Relaxed point defects in TiNbC2 (R-3m)

Each is one defect in a periodic cell, named by the atoms that it adds and removes. Nearby atoms may have rearranged, and its site needn't be the most stable one. Unless it was free, the lattice is the bulk crystal's, which may come from another functional.

Mn in place of one Ti atom (C30MnNb15Ti14, net moment 2.7 μB), relaxed in r2SCAN:
60
Lattice="4.6795 -6.304 -5.0814 3.1197 -7.2046 5.0814 -7.7992 -0.9006 -5.0814" pbc="T T T"
Nb -1.569 -8.099 -7.623
Nb -3.119 -5.408 -7.625
C -1.56 -9.908 -6.327
C -3.12 -7.205 -6.325
C 0.002 -7.205 -6.325
C -4.682 -4.501 -6.327
Ti 1.554 -11.71 -5.078
Ti 0.002 -9.003 -5.086
Ti -4.675 -6.307 -5.082
Ti -1.561 -6.304 -5.081
Ti 1.563 -6.303 -5.082
Ti -6.236 -3.598 -5.078
Ti -3.116 -3.604 -5.087
C 1.534 -13.522 -3.861
C 4.68 -8.077 -3.862
C 3.144 -5.418 -3.862
C -0.007 -10.806 -3.839
C 3.121 -10.808 -3.841
C -1.561 -8.106 -3.837
C 1.563 -8.103 -3.843
C -3.12 -5.406 -3.836
C 0.004 -5.404 -3.837
C -4.676 -2.704 -3.835
C -1.559 -2.7 -3.838
Nb -1.549 -9.915 -2.552
Nb -3.13 -1.805 -2.55
Nb 3.13 -12.604 -2.531
Nb 1.565 -9.906 -2.542
Nb 4.68 -9.916 -2.533
Nb -3.12 -7.207 -2.533
Nb 0 -7.205 -2.541
Nb 3.12 -7.203 -2.549
Nb -4.68 -4.493 -2.549
Nb -1.565 -4.503 -2.539
Nb 1.549 -4.494 -2.529
C 1.559 -11.709 -1.244
C 4.676 -11.705 -1.246
C -3.144 -8.991 -1.219
C -0.004 -9.006 -1.245
C 3.12 -9.003 -1.246
C -4.68 -6.332 -1.22
C -1.563 -6.306 -1.238
C 1.561 -6.303 -1.245
C -3.121 -3.602 -1.241
C 0.007 -3.603 -1.242
C -1.534 -0.887 -1.221
Ti 3.116 -10.805 0.005
Ti 6.236 -10.811 -0.003
Ti -1.563 -8.106 0.001
Ti 1.561 -8.105 -0.001
Ti 4.675 -8.102 0.001
Ti -0.002 -5.406 0.005
Ti -1.554 -2.699 -0.003
Mn 0 0 0
C 4.682 -9.908 1.246
C -0.002 -7.205 1.244
C 3.12 -7.205 1.244
C 1.56 -4.501 1.246
Nb 3.119 -9.001 2.543
Nb 1.569 -6.31 2.541

Mn in place of one Nb atom (C30MnNb14Ti15, net moment 2.7 μB), relaxed in r2SCAN:
60
Lattice="4.6795 -6.304 -5.0814 3.1197 -7.2046 5.0814 -7.7992 -0.9006 -5.0814" pbc="T T T"
Nb -1.562 -8.103 -7.623
Nb -3.117 -5.405 -7.621
C -1.555 -9.909 -6.319
C -3.12 -7.204 -6.316
C 0.001 -7.208 -6.322
C -4.68 -4.498 -6.32
Ti -3.119 -8.991 -5.067
Ti 0.015 -9.018 -5.102
Ti -4.662 -6.313 -5.067
Ti -1.57 -6.309 -5.067
Ti 1.56 -6.304 -5.081
Ti -3.124 -3.589 -5.098
C 1.56 -13.509 -3.847
C -0.005 -10.805 -3.844
C 3.121 -10.81 -3.841
C -1.6 -8.08 -3.805
C 1.554 -8.104 -3.841
C 4.682 -8.105 -3.843
C -3.118 -5.452 -3.805
C -0.004 -5.406 -3.838
C 3.119 -5.4 -3.841
C -4.679 -2.707 -3.842
C -1.558 -2.702 -3.839
Nb 1.558 -9.906 -2.552
Nb -3.111 -1.803 -2.554
Nb 3.121 -12.61 -2.546
Nb -1.569 -9.882 -2.535
Nb 4.682 -9.907 -2.529
Mn -3.12 -7.205 -2.541
Nb -0.027 -7.204 -2.541
Nb 3.118 -7.203 -2.535
Nb -4.671 -4.528 -2.546
Nb -1.578 -4.523 -2.537
Nb 1.551 -4.501 -2.527
C -3.121 -8.958 -1.276
C -4.639 -6.329 -1.277
C -1.604 -6.326 -1.277
C 1.557 -11.707 -1.238
C 4.685 -11.709 -1.24
C -0.001 -9.005 -1.233
C 3.118 -9.003 -1.24
C 1.555 -6.306 -1.239
C -3.124 -3.604 -1.239
C -0.002 -3.602 -1.242
C -1.555 -0.898 -1.244
Ti 3.109 -10.806 0.006
Ti 6.224 -10.794 0.02
Ti -4.67 -8.1 -0.015
Ti -1.578 -8.096 -0.015
Ti 1.544 -8.108 -0.018
Ti -3.12 -5.419 -0.014
Ti 0.016 -5.401 0.018
Ti -1.549 -2.703 -0.006
Ti 1.564 -2.716 0.017
C 4.684 -9.905 1.239
C 0.005 -7.203 1.239
C 1.56 -4.503 1.233
C 3.164 -7.182 1.277
Nb 3.138 -8.986 2.537
Nb 1.587 -6.304 2.541

Mn in place of one C atom (C29MnNb15Ti15, net moment 0.7 μB), relaxed in r2SCAN:
60
Lattice="4.6795 -6.304 -5.0814 3.1197 -7.2046 5.0814 -7.7992 -0.9006 -5.0814" pbc="T T T"
Nb -1.524 -8.114 -7.627
Nb -3.109 -5.377 -7.631
C -1.533 -9.951 -6.345
C 0.051 -7.205 -6.344
C -4.706 -4.457 -6.338
Mn -3.142 -7.193 -5.294
Ti 0.012 -9.013 -5.107
Ti 1.644 -6.307 -5.111
Ti -1.255 -6.157 -5.075
Ti -3.126 -3.602 -5.105
Ti -7.787 -0.899 -5.073
C -1.613 -8.076 -3.959
C -3.118 -5.47 -3.961
C 3.103 -10.802 -3.858
C -1.56 -2.702 -3.862
C 1.556 -13.513 -3.838
C 0.004 -10.838 -3.832
C 1.588 -8.094 -3.833
C 4.672 -8.089 -3.83
C 0.069 -5.372 -3.815
C 3.141 -5.414 -3.825
C -4.699 -2.684 -3.836
Nb 3.128 -12.616 -2.568
Nb 1.567 -9.913 -2.554
Nb 4.676 -9.916 -2.562
Nb -3.119 -7.203 -2.574
Nb 3.102 -7.227 -2.555
Nb -4.685 -4.5 -2.551
Nb -1.576 -4.492 -2.553
Nb -3.114 -1.799 -2.571
Nb -1.559 -9.909 -2.547
Nb 0.001 -7.205 -2.543
Nb 1.552 -4.497 -2.549
C 1.59 -11.684 -1.26
C 4.705 -11.722 -1.261
C -3.126 -8.995 -1.262
C -0.009 -9.002 -1.259
C 3.103 -9.037 -1.254
C -4.671 -6.313 -1.263
C -1.573 -6.304 -1.263
C 1.506 -6.301 -1.259
C -3.122 -3.607 -1.26
C -0.027 -3.586 -1.266
C -1.548 -0.899 -1.265
Ti 6.282 -10.875 -0.018
Ti 3.127 -10.81 -0.019
Ti 4.705 -8.442 0.003
Ti -1.572 -8.097 -0.013
Ti 1.555 -8.099 -0.027
Ti -3.122 -5.412 -0.014
Ti -0.08 -5.404 -0.014
Ti 2.807 -5.222 -0.001
Ti -1.564 -2.698 -0.026
Ti 1.512 -2.635 -0.015
C 3.175 -7.172 1.124
C -0.004 -7.208 1.217
C 4.69 -9.982 1.262
C 1.48 -4.458 1.256
Nb 3.103 -8.991 2.524
Nb 1.557 -6.306 2.518
